Relaxed structures: P41212 TeO2(101) on P4/nmm LaOCl(001)

2 cells of TeO2(101) on 5 of LaOCl(001), with [010] along [120]; the film is strained by +2.1% and −4.0% in the plane and +1.3% along its normal. The learned potential PET-MAD placed the film on the substrate, for up to three pairs of terminations. DFT then relaxed up to 6 Å on each side of the interface, with the rest of the substrate held and the rest of the film rigid, and the same atoms of each slab alone.

The interface (30 Cl, 30 La, 110 O and 40 Te atoms), relaxed in r2SCAN+rVV10:
210
Lattice="4.0991 8.1982 0 -8.1982 4.0991 0 0 0 53.76" pbc="T T F"
Cl -6.151 4.102 6.562
Cl -2.051 4.102 6.562
Cl 2.048 4.102 6.562
Cl -2.051 8.201 6.562
Cl 2.048 8.201 6.562
La -4.096 2.049 7.975
La 0.003 2.049 7.975
La -4.096 6.148 7.975
La 0.003 6.148 7.975
La -4.096 10.247 7.975
O -2.045 2.05 9.187
O -8.193 4.1 9.19
O -4.094 4.1 9.19
O 0.005 4.1 9.19
O -6.144 6.149 9.187
O -2.045 6.149 9.187
O 2.054 6.149 9.187
O -4.094 8.199 9.19
O 0.005 8.199 9.19
O -2.045 10.248 9.187
La -6.146 4.101 10.397
La -2.047 4.101 10.397
La -6.146 8.2 10.397
La -2.047 8.2 10.397
La 2.052 8.2 10.397
Cl -4.099 2.05 11.75
Cl 0 2.05 11.75
Cl -4.099 6.149 11.75
Cl 0 6.149 11.75
Cl -4.099 10.248 11.75
Cl -6.149 4.099 13.552
Cl -2.05 4.099 13.552
Cl 2.05 4.099 13.552
Cl -2.05 8.198 13.552
Cl 2.05 8.198 13.552
La -4.099 2.05 14.883
La 0 2.05 14.883
La -4.099 6.149 14.883
La 0 6.149 14.883
La -4.099 10.248 14.883
O 0 0 16.096
O -2.05 2.05 16.096
O -4.099 4.099 16.096
O 0 4.099 16.096
O -6.149 6.149 16.096
O -2.05 6.149 16.096
O 2.05 6.149 16.096
O -4.099 8.198 16.096
O 0 8.198 16.096
O -2.05 10.248 16.096
La -6.149 4.099 17.308
La -2.05 4.099 17.308
La 2.05 4.099 17.308
La -2.05 8.198 17.308
La 2.05 8.198 17.308
Cl -4.099 2.05 18.639
Cl 0 2.05 18.639
Cl -4.099 6.149 18.639
Cl 0 6.149 18.639
Cl -4.099 10.248 18.639
Cl -6.149 4.099 20.442
Cl -2.05 4.099 20.442
Cl 2.05 4.099 20.442
Cl -2.05 8.198 20.442
Cl 2.05 8.198 20.442
La -0.003 2.032 21.781
La -4.099 2.054 21.778
La -4.098 6.148 21.768
La 0.002 6.149 21.76
La -4.094 10.266 21.778
O -0.001 0.009 23.02
O -2.047 2.051 23.009
O -4.094 4.1 22.985
O -0.002 4.09 22.975
O -6.145 6.143 22.985
O -2.046 6.143 22.972
O 2.052 6.157 22.968
O -4.095 8.201 22.979
O -0.001 8.198 22.957
O -2.056 10.255 22.982
La -6.123 4.097 24.222
La -2.045 4.108 24.197
La 2.046 4.107 24.155
La -2.037 8.191 24.184
La 2.018 8.201 24.221
Cl -4.065 6.115 25.549
Cl 0.044 6.181 25.508
Cl -0.08 10.193 25.518
Cl 0.053 2.106 25.611
Cl -4.14 10.26 25.56
O -6.001 4.367 27.805
O 1.988 8.791 28.032
Te -7.878 4.292 28.099
O -3.927 8.241 28.058
Te -5.841 8.402 28.099
O 0.106 4.561 28.247
O -3.68 2.946 28.437
O -1.557 6.937 28.445
Te -4.102 4.725 28.842
Te -2.065 8.717 28.833
O 2.322 5.913 29.051
O 0.166 1.722 29.181
Te -2.664 1.492 29.541
O -5.769 7.236 29.642
O -3.567 11.3 29.646
Te -0.569 5.562 29.663
O -2.318 4.852 29.947
O -0.29 8.961 29.921
O -4.975 4.554 30.504
O -2.844 8.625 30.555
Te 3.245 6.533 30.84
O 2.014 7.913 30.785
Te 1.128 2.409 30.889
O -0.115 3.793 30.905
Te -5.233 3.038 32.031
Te -3.179 7.138 32.032
O -3.374 2.802 32.109
O -1.319 6.872 32.132
O -5.942 7.698 32.222
O -3.885 11.795 32.221
O -0.898 1.9 32.709
O 1.166 6.007 32.697
Te -1.647 3.623 33.034
Te 0.406 7.716 33.034
O -5.519 4.532 33.145
O -3.469 8.631 33.145
O -3.193 5.984 33.79
O -1.144 10.083 33.79
Te -0.153 0.343 33.878
Te 1.896 4.442 33.878
O 0.086 3.973 34.23
O 2.135 8.072 34.23
O -2.515 3.372 34.696
O -5.974 6.582 34.741
O -0.465 7.471 34.696
O -3.925 10.682 34.741
Te -4.592 5.295 34.887
Te -2.542 9.394 34.887
Te -2.881 1.85 36.148
Te -0.832 5.949 36.148
O -0.995 1.636 36.233
O 1.054 5.735 36.233
O -3.649 6.56 36.308
O -1.6 10.659 36.308
O -6.72 4.861 36.823
O -4.671 8.96 36.823
Te 0.699 2.473 37.159
O -3.198 3.372 37.243
Te 2.748 6.572 37.159
O -1.148 7.471 37.243
O -0.872 4.823 37.888
O 1.177 8.922 37.888
Te -6.031 3.282 37.975
Te -3.981 7.381 37.975
O -5.792 6.911 38.327
O -3.742 11.01 38.327
O -0.194 2.212 38.793
O -3.653 5.422 38.838
O 1.856 6.311 38.793
O -1.604 9.521 38.838
Te -2.271 4.135 38.984
Te -0.222 8.234 38.984
Te -0.56 0.689 40.245
Te 1.489 4.789 40.245
O -6.873 4.575 40.33
O -4.823 8.674 40.33
O -1.328 5.399 40.405
O 0.721 9.499 40.405
O -4.399 3.7 40.92
O -2.35 7.799 40.92
O -0.877 2.212 41.34
Te -5.178 5.412 41.256
O 1.173 6.311 41.34
Te -3.129 9.511 41.256
O 1.448 3.663 41.985
O 3.498 7.762 41.985
Te -3.71 2.121 42.072
Te -1.66 6.22 42.072
O -3.479 5.787 42.444
O -1.43 9.886 42.444
O -6.1 5.185 42.896
O -4.051 9.284 42.896
O -1.272 4.276 42.956
O 0.778 8.376 42.956
Te 0.059 2.966 43.093
Te 2.109 7.065 43.093
O -4.461 3.503 44.251
Te -6.321 3.602 44.306
O -2.412 7.602 44.251
Te -4.271 7.701 44.306
O 1.082 4.095 44.611
O 3.131 8.194 44.611
O -2.415 2.19 45.243
O -0.365 6.289 45.243
Te -2.74 4.048 45.499
O -6.516 5.122 45.52
Te -0.69 8.147 45.499
O -4.466 9.221 45.52
O -4.13 6.543 46.034
O -2.08 10.642 46.034
Te 0.673 4.781 46.339
Te 2.723 8.88 46.339
O -1.007 3.987 46.697
O 1.042 8.086 46.697
O -3.914 4.07 46.963
O -1.865 8.169 46.963
Te -5.453 5.666 47.071
Te -3.403 9.765 47.071
O -6.583 7.24 47.21
O -4.534 11.339 47.21

The strained slab of P41212 TeO2(101) alone (80 O and 40 Te atoms), relaxed in r2SCAN+rVV10:
120
Lattice="4.0991 8.1982 0 -8.1982 4.0991 0 0 0 33.6" pbc="T T F"
O -6 4.353 7.178
O -3.95 8.451 7.178
Te -7.926 4.349 7.32
Te -5.876 8.448 7.32
O 0.098 4.632 7.401
O 2.147 8.732 7.402
O -3.746 2.808 7.688
O -1.696 6.907 7.687
Te -4.132 4.62 8.036
Te -2.082 8.719 8.036
O 2.249 5.917 8.35
O 0.2 1.819 8.35
O -5.705 7.259 8.849
O -3.656 11.359 8.85
Te -2.666 1.452 8.863
Te -0.617 5.55 8.862
O -2.302 4.724 9.13
O -0.253 8.824 9.13
O -4.922 4.542 9.755
O -2.873 8.64 9.754
Te 1.179 2.433 10.086
O -0.047 3.825 10.115
Te 3.229 6.532 10.086
O 2.003 7.925 10.115
Te -5.217 3.042 11.269
Te -3.167 7.141 11.269
O -3.359 2.783 11.361
O -1.309 6.882 11.361
O -5.909 7.69 11.461
O -3.86 11.79 11.46
O -0.865 1.904 11.939
O 1.184 6.003 11.939
Te -1.626 3.617 12.272
Te 0.424 7.716 12.272
O -5.499 4.532 12.384
O -3.449 8.631 12.384
O -3.173 5.983 13.029
O -1.124 10.082 13.029
Te -0.133 0.343 13.116
Te 1.916 4.442 13.116
O 0.106 3.972 13.468
O 2.155 8.071 13.468
O -2.495 3.372 13.934
O -0.445 7.471 13.934
O -5.954 6.582 13.979
O -3.905 10.681 13.979
Te -4.572 5.295 14.125
Te -2.522 9.394 14.125
Te -2.861 1.85 15.386
Te -0.812 5.949 15.386
O -0.976 1.636 15.471
O 1.074 5.735 15.471
O -3.629 6.56 15.546
O -1.58 10.659 15.546
O -6.7 4.86 16.061
O -4.651 8.96 16.061
Te 0.719 2.473 16.398
Te 2.768 6.572 16.398
O -3.178 3.372 16.481
O -1.128 7.471 16.481
O -0.853 4.823 17.126
O 1.197 8.922 17.126
Te -6.011 3.281 17.214
Te -3.961 7.38 17.214
O -5.772 6.911 17.565
O -3.722 11.01 17.565
O -0.174 2.211 18.032
O 1.875 6.311 18.032
O -3.633 5.422 18.076
O -1.584 9.521 18.076
Te -2.251 4.134 18.222
Te -0.202 8.233 18.222
Te -0.54 0.689 19.484
Te 1.509 4.788 19.484
O -6.853 4.574 19.569
O -1.308 5.399 19.643
O -4.803 8.674 19.569
O 0.741 9.498 19.643
O -4.379 3.7 20.158
O -2.33 7.799 20.158
Te -5.159 5.411 20.495
Te -3.109 9.511 20.495
O -0.857 2.211 20.578
O 1.193 6.31 20.578
O 1.468 3.662 21.223
O 3.518 7.761 21.223
Te -3.69 2.121 21.311
Te -1.64 6.22 21.311
O -3.459 5.787 21.683
O -1.41 9.886 21.683
O -6.08 5.185 22.134
O -4.031 9.284 22.134
O -1.252 4.276 22.194
O 0.798 8.375 22.194
Te 0.079 2.966 22.331
Te 2.129 7.065 22.331
O -4.441 3.503 23.49
Te -6.301 3.601 23.544
O -2.392 7.602 23.49
Te -4.251 7.7 23.544
O 1.102 4.095 23.85
O 3.151 8.194 23.85
O -2.395 2.189 24.481
O -0.345 6.289 24.481
Te -2.72 4.048 24.737
Te -0.67 8.147 24.737
O -6.496 5.122 24.758
O -4.446 9.221 24.758
O -4.11 6.543 25.273
O -2.06 10.642 25.273
Te -1.356 0.681 25.578
Te 0.693 4.78 25.578
O -0.987 3.986 25.936
O 1.062 8.085 25.936
O -3.895 4.07 26.201
O -1.845 8.169 26.201
Te -5.433 5.666 26.309
Te -3.384 9.765 26.309
O -6.563 7.24 26.448
O -4.514 11.339 26.448
